Relaxed structures from a DFT study of these cases:
- a Si dangling bond (backed by three C) with added F near the interface of SiO2 on 4H-SiC(11-20)
- a Si dangling bond (backed by three C) near the interface of SiO2 on 4H-SiC(11-20)

They can include metastable forms and reference structures, such as a clean host or a free molecule. Learned potentials proposed many of the starting structures, and made any amorphous part.

A periodic cell (C80FH3O57Si106), relaxed in r2SCAN:
247
Lattice="10.6618 0 0 0 10.0772 0 0.455 0.5969 26.1351" pbc="T T T"
C 8.104 2.124 0.531
Si 2.803 0.173 0.614
C 2.813 2.094 0.576
C 6.427 9.512 0.614
Si 8.123 0.216 0.713
Si 4.569 5.193 0.708
C 4.558 7.085 0.652
C 10.052 7.231 0.738
Si 6.352 7.624 0.667
Si 1.015 2.647 0.766
Si 6.376 2.747 0.832
C 0.933 4.544 0.79
C 6.343 4.598 0.816
Si 9.925 5.363 0.787
C 1.087 9.523 0.753
Si 1.178 7.679 0.884
Si 9.031 2.74 2.147
Si 0.128 0.181 2.222
Si 5.452 0.157 2.156
Si 3.694 2.682 2.176
C 3.688 4.564 2.235
C 7.275 7.111 2.226
Si 3.723 7.723 2.245
Si 9.051 7.78 2.234
C 3.677 9.63 2.19
C 9.015 9.667 2.23
C 0.122 2.064 2.264
C 5.466 2.051 2.264
C 9.031 4.63 2.272
Si 1.914 5.175 2.291
Si 7.255 5.233 2.315
C 1.986 7.045 2.37
Si 2.805 0.178 3.745
C 2.799 2.07 3.737
C 8.136 2.098 3.725
C 6.36 9.626 3.723
Si 8.13 0.204 3.76
Si 1.017 2.691 3.795
Si 6.354 2.692 3.795
C 1.021 4.572 3.822
C 6.352 4.582 3.817
Si 4.58 5.21 3.78
Si 9.915 5.224 3.809
C 4.614 7.11 3.773
C 9.92 7.126 3.785
Si 1.041 7.73 3.823
Si 6.383 7.741 3.766
C 1.031 9.62 3.763
Si 0.138 0.178 5.31
Si 5.467 0.175 5.286
C 0.133 2.069 5.328
C 5.466 2.069 5.321
Si 3.687 2.693 5.293
Si 9.021 2.704 5.297
C 3.692 4.584 5.317
C 9.023 4.591 5.334
Si 1.917 5.213 5.342
Si 7.246 5.219 5.34
C 1.926 7.109 5.349
C 7.257 7.115 5.312
Si 3.703 7.734 5.309
Si 9.028 7.744 5.318
C 3.692 9.623 5.292
C 9.017 9.635 5.302
Si 2.803 0.177 6.838
Si 8.132 0.182 6.844
C 2.799 2.072 6.835
C 8.13 2.077 6.841
C 4.588 7.111 6.844
Si 6.363 7.738 6.846
C 6.355 9.626 6.834
Si 1.022 2.696 6.866
Si 6.353 2.697 6.861
C 1.027 4.585 6.875
C 6.357 4.586 6.87
Si 4.583 5.216 6.856
Si 9.914 5.22 6.866
C 9.918 7.117 6.856
Si 1.033 7.737 6.872
C 1.024 9.626 6.852
C 5.463 2.073 8.399
C 10.792 2.076 8.41
Si 3.685 2.695 8.38
Si 9.017 2.7 8.391
C 3.694 4.584 8.394
C 9.025 4.588 8.397
Si 1.919 5.217 8.409
Si 7.25 5.218 8.401
C 1.923 7.113 8.403
C 7.254 7.114 8.384
Si 3.699 7.734 8.38
Si 9.028 7.74 8.392
C 3.688 9.623 8.38
C 9.018 9.629 8.384
Si 5.465 10.255 8.381
Si 10.795 10.259 8.395
C 2.792 2.068 9.909
C 8.124 2.075 9.931
Si 6.348 2.697 9.945
C 1.033 4.587 9.949
C 6.363 4.586 9.94
Si 4.588 5.213 9.932
Si 9.92 5.219 9.93
C 4.594 7.107 9.905
C 9.925 7.114 9.926
Si 1.035 7.74 9.938
Si 6.369 7.738 9.92
C 1.016 9.632 9.937
C 6.349 9.627 9.923
Si 2.795 10.252 9.922
Si 8.127 10.257 9.924
Si 1.017 2.699 9.957
Si 3.672 2.689 11.443
C 7.282 7.115 11.448
Si 3.707 7.723 11.436
C 5.448 2.076 11.489
C 10.777 2.09 11.52
Si 9.006 2.701 11.471
C 3.699 4.572 11.468
C 9.038 4.589 11.463
Si 1.933 5.22 11.486
Si 7.26 5.217 11.472
C 1.932 7.114 11.467
Si 9.053 7.745 11.466
C 3.681 9.613 11.462
C 9.01 9.632 11.461
Si 5.446 10.261 11.463
Si 10.786 10.268 11.483
C 2.739 2.045 12.924
C 4.652 7.046 12.908
C 8.088 2.058 13.005
Si 6.334 2.698 13.048
C 6.381 4.581 13.027
Si 4.6 5.169 13.013
Si 9.952 5.241 12.98
C 9.956 7.124 13.011
Si 6.386 7.749 12.961
Si 1.075 7.754 13.019
C 1.001 9.63 13.02
C 6.308 9.64 12.997
Si 2.768 10.242 12.999
Si 8.087 10.238 12.997
Si 1.021 2.735 13.074
C 1.083 4.632 13.058
Si 3.859 7.689 14.407
Si 3.57 2.604 14.45
Si 8.976 2.742 14.456
C 9.039 4.621 14.489
Si 7.289 5.311 14.506
C 2.077 7.216 14.538
C 7.264 7.17 14.508
Si 9.023 7.713 14.538
C 3.723 9.531 14.49
C 8.99 9.569 14.478
Si 10.7 10.228 14.525
C 5.358 2.049 14.577
C 10.722 2.047 14.601
C 3.726 4.508 14.598
Si 1.994 5.336 14.609
Si 5.451 10.231 14.592
H 8.497 9.945 15.382
H 2.87 2.09 15.643
O 4.76 7.269 15.743
O 0.962 5.064 15.837
O 3.061 9.485 15.818
O 6.201 9.473 15.847
O 5.47 2.705 15.891
O 6.437 5.017 15.869
Si 10.017 5.324 15.927
O 9.704 6.935 15.863
O 0.562 9.474 15.877
O 0.336 2.439 16.011
O 8.449 2.351 15.978
Si 4.988 4.298 15.999
Si 6.297 7.825 15.981
Si 1.784 8.413 15.969
Si 9.681 2.816 16.96
O 9.6 4.437 17.232
O 1.657 7.598 17.346
O 4.353 4.634 17.434
O 6.943 7.486 17.434
O 9.677 2.08 18.363
Si 1.734 7.76 18.948
Si 7.165 8.124 18.921
Si 4.555 4.253 18.984
O 8.61 8.873 18.977
O 5.852 9.056 19.144
O 4.009 2.772 19.231
O 3.321 7.968 19.216
O 6.124 4.292 19.348
O 0.64 8.89 19.361
O 3.639 10.383 19.518
O 1.398 6.432 19.822
Si 4.388 9.009 19.827
Si 9.322 2.106 19.936
O 3.752 5.269 19.923
Si 9.843 9.195 20.004
O 7.198 7.078 20.146
Si 3.288 1.703 20.174
O 1.706 2.006 20.228
O 7.769 2.434 20.184
O 9.708 0.649 20.469
Si 6.866 3.68 20.653
O 10.171 3.193 20.771
Si 2.468 5.688 20.8
Si 1.006 2.971 21.322
O 7.719 4.857 21.339
O 1.75 4.396 21.431
O 9.725 8.383 21.387
O 4.574 8.674 21.399
Si 7.166 6.348 21.59
O 3.745 1.676 21.715
O 5.778 3.232 21.737
O 3.009 6.628 22.009
O 5.644 6.376 22.152
Si 4.399 7.39 22.371
Si 4.958 2.184 22.631
O 8.101 6.997 22.739
O 1.051 2.297 22.805
Si 8.982 8.349 22.814
O 5.879 0.934 23.015
O 7.989 9.584 23.107
Si 7.182 0.649 23.922
O 8.074 2.009 23.945
O 4.353 2.916 23.914
O 4.406 7.91 23.898
O 10.027 3.76 24.028
O 10.125 8.281 23.967
Si 0.85 3.143 24.17
O 2.166 4.088 24.385
O 7.598 4.57 24.429
Si 8.635 3.301 24.734
Si 3.61 3.684 25.099
Si 3.97 8.364 25.373
Si 10.307 8.985 25.403
O 6.485 10.365 25.365
O 4.324 5.097 25.517
Si 7.782 5.794 25.503
O 7.463 7.416 25.474
O 0.977 9.956 25.523
O 3.873 10.002 25.479
O 9.161 10.126 25.527
O 0.744 2.459 25.641
F 5.98 2.819 25.718
O 9.39 5.645 25.682
O 2.483 7.75 25.706
H 1.912 5.538 26.054

A periodic cell (C80FH3O57Si106), relaxed in HSE06:
247
Lattice="10.6618 0 0 0 10.0772 0 0.455 0.5969 26.1351" pbc="T T T"
Si 2.796 0.16 0.63
C 2.813 2.083 0.589
C 8.102 2.116 0.554
C 6.422 9.504 0.622
Si 8.118 0.206 0.734
Si 4.567 5.185 0.729
C 4.553 7.075 0.664
Si 6.348 7.612 0.684
Si 1.017 2.639 0.778
C 0.933 4.536 0.808
C 6.339 4.59 0.842
Si 9.925 5.354 0.811
C 10.05 7.222 0.754
C 1.077 9.514 0.76
Si 6.374 2.74 0.853
Si 1.176 7.671 0.903
Si 5.45 0.145 2.166
Si 0.126 0.171 2.233
Si 3.692 2.67 2.188
Si 9.028 2.73 2.162
C 7.275 7.102 2.24
Si 9.049 7.771 2.248
C 3.674 9.62 2.201
C 9.014 9.658 2.246
C 5.463 2.039 2.279
C 0.12 2.054 2.274
C 3.685 4.553 2.251
C 9.029 4.62 2.29
Si 1.913 5.164 2.306
Si 7.255 5.225 2.334
Si 3.721 7.714 2.255
C 1.986 7.034 2.385
C 2.795 2.061 3.745
C 8.133 2.089 3.735
C 6.357 9.617 3.731
Si 2.802 0.168 3.753
Si 8.127 0.195 3.771
Si 1.014 2.681 3.803
Si 6.351 2.683 3.806
C 1.019 4.562 3.833
C 6.349 4.572 3.83
Si 4.579 5.201 3.79
Si 9.915 5.216 3.822
C 4.615 7.101 3.781
C 9.92 7.116 3.794
Si 1.039 7.722 3.833
Si 6.381 7.732 3.776
C 1.029 9.611 3.771
Si 0.135 0.17 5.314
Si 5.464 0.167 5.29
C 0.129 2.06 5.333
C 5.461 2.06 5.327
Si 3.684 2.685 5.297
Si 9.019 2.695 5.303
C 3.689 4.575 5.324
C 9.02 4.582 5.342
Si 1.916 5.205 5.348
Si 7.245 5.211 5.348
C 7.257 7.106 5.318
Si 3.702 7.725 5.313
Si 9.027 7.736 5.324
C 3.69 9.614 5.296
C 9.015 9.627 5.307
C 1.926 7.1 5.355
Si 2.8 0.17 6.839
Si 8.129 0.175 6.845
C 2.795 2.064 6.836
C 8.126 2.069 6.843
C 4.589 7.103 6.844
Si 6.362 7.73 6.848
C 6.353 9.618 6.834
Si 1.019 2.688 6.868
Si 6.35 2.689 6.862
C 1.025 4.577 6.878
C 6.355 4.578 6.873
Si 4.582 5.208 6.858
Si 9.914 5.213 6.869
C 9.918 7.109 6.858
Si 1.032 7.73 6.874
C 1.022 9.618 6.853
C 5.459 2.066 8.396
C 10.788 2.068 8.408
Si 3.682 2.688 8.376
Si 9.014 2.693 8.388
C 3.692 4.577 8.392
C 9.023 4.582 8.396
Si 1.918 5.21 8.408
Si 7.249 5.212 8.4
C 1.923 7.106 8.401
C 7.254 7.107 8.382
Si 3.698 7.728 8.377
Si 9.028 7.733 8.39
C 3.686 9.616 8.377
C 9.016 9.622 8.382
Si 5.461 10.249 8.377
Si 10.792 10.252 8.392
C 2.787 2.062 9.902
C 8.119 2.069 9.924
Si 6.344 2.691 9.938
C 1.031 4.581 9.944
C 6.362 4.58 9.935
Si 4.587 5.208 9.926
Si 9.919 5.213 9.924
C 4.595 7.101 9.898
C 9.926 7.108 9.92
Si 1.035 7.734 9.932
Si 6.368 7.732 9.914
C 1.014 9.626 9.93
C 6.347 9.621 9.915
Si 2.792 10.246 9.915
Si 8.124 10.252 9.917
Si 1.014 2.693 9.951
Si 3.668 2.685 11.432
C 7.284 7.11 11.439
Si 3.707 7.718 11.425
C 9.008 9.627 11.45
C 5.444 2.071 11.478
C 10.772 2.085 11.51
Si 9.003 2.696 11.462
C 3.698 4.567 11.458
C 9.036 4.584 11.453
Si 1.932 5.215 11.476
Si 7.259 5.213 11.463
C 1.932 7.109 11.457
Si 9.053 7.74 11.456
C 3.679 9.608 11.451
Si 5.443 10.257 11.45
Si 10.783 10.264 11.471
C 2.733 2.04 12.908
C 4.654 7.041 12.893
Si 6.386 7.746 12.948
C 8.084 2.053 12.992
Si 6.33 2.693 13.033
C 1.082 4.628 13.045
C 6.38 4.576 13.014
Si 4.6 5.165 13
Si 9.952 5.237 12.965
C 9.957 7.12 12.996
Si 1.076 7.75 13.006
C 1 9.627 13.003
C 6.305 9.636 12.981
Si 2.766 10.238 12.984
Si 8.084 10.233 12.981
Si 1.016 2.73 13.06
Si 3.569 2.603 14.428
Si 8.977 2.739 14.439
Si 3.861 7.691 14.388
C 9.037 4.619 14.471
Si 7.286 5.31 14.489
C 2.079 7.215 14.523
C 7.263 7.17 14.494
Si 9.023 7.709 14.518
C 3.715 9.532 14.479
C 8.988 9.565 14.459
Si 10.697 10.226 14.504
C 10.722 2.047 14.59
C 5.356 2.051 14.558
C 3.725 4.506 14.58
Si 1.995 5.336 14.589
Si 5.444 10.23 14.569
H 8.495 9.941 15.363
H 2.877 2.093 15.627
O 4.761 7.278 15.723
O 6.43 5.019 15.848
O 0.962 5.07 15.815
O 9.701 6.932 15.84
O 3.057 9.487 15.785
O 6.2 9.477 15.82
O 5.475 2.702 15.853
Si 10.019 5.326 15.902
Si 1.785 8.417 15.95
O 0.561 9.472 15.851
O 0.336 2.446 15.976
O 8.459 2.353 15.963
Si 4.989 4.289 15.978
Si 6.295 7.833 15.963
Si 9.691 2.825 16.936
O 9.607 4.443 17.206
O 1.662 7.622 17.337
O 4.359 4.611 17.414
O 6.934 7.509 17.421
O 9.698 2.103 18.343
Si 1.716 7.778 18.939
Si 7.15 8.13 18.914
Si 4.543 4.262 18.972
O 8.59 8.881 18.984
O 5.835 9.051 19.149
O 3.989 2.791 19.242
O 3.294 8 19.228
O 0.612 8.895 19.347
O 6.104 4.303 19.354
O 3.655 10.407 19.531
O 1.385 6.45 19.811
Si 4.376 9.022 19.837
Si 9.329 2.129 19.912
O 3.733 5.294 19.884
Si 9.826 9.211 20
O 7.78 2.471 20.148
O 7.188 7.078 20.13
Si 3.292 1.718 20.193
O 1.71 2.005 20.254
O 9.695 0.67 20.441
Si 6.866 3.695 20.645
O 10.178 3.205 20.759
Si 2.46 5.705 20.779
Si 1.005 2.988 21.324
O 7.707 4.876 21.335
O 1.751 4.411 21.411
O 9.725 8.427 21.399
O 4.556 8.687 21.408
Si 7.159 6.367 21.581
O 3.758 1.696 21.728
O 5.804 3.223 21.741
O 3.009 6.631 21.992
O 5.642 6.403 22.149
Si 4.386 7.399 22.373
Si 4.971 2.197 22.645
O 8.1 7.021 22.719
O 1.046 2.328 22.811
Si 8.98 8.368 22.822
O 5.884 0.949 23.048
O 7.985 9.594 23.132
O 4.362 2.94 23.919
O 4.379 7.903 23.905
Si 7.184 0.656 23.952
O 8.082 2.007 23.982
O 10.116 8.286 23.98
O 10.026 3.761 24.06
Si 0.85 3.151 24.187
O 2.169 4.086 24.41
O 7.602 4.563 24.462
Si 8.64 3.3 24.769
Si 3.614 3.68 25.117
Si 3.96 8.353 25.386
Si 10.302 8.977 25.42
O 6.491 10.365 25.392
O 4.321 5.09 25.544
Si 7.782 5.783 25.536
O 7.458 7.399 25.497
O 3.868 9.988 25.499
O 0.969 9.947 25.551
O 9.157 10.115 25.552
O 0.749 2.455 25.652
F 5.976 2.821 25.741
O 9.387 5.633 25.712
O 2.476 7.743 25.724
H 1.909 5.533 26.072
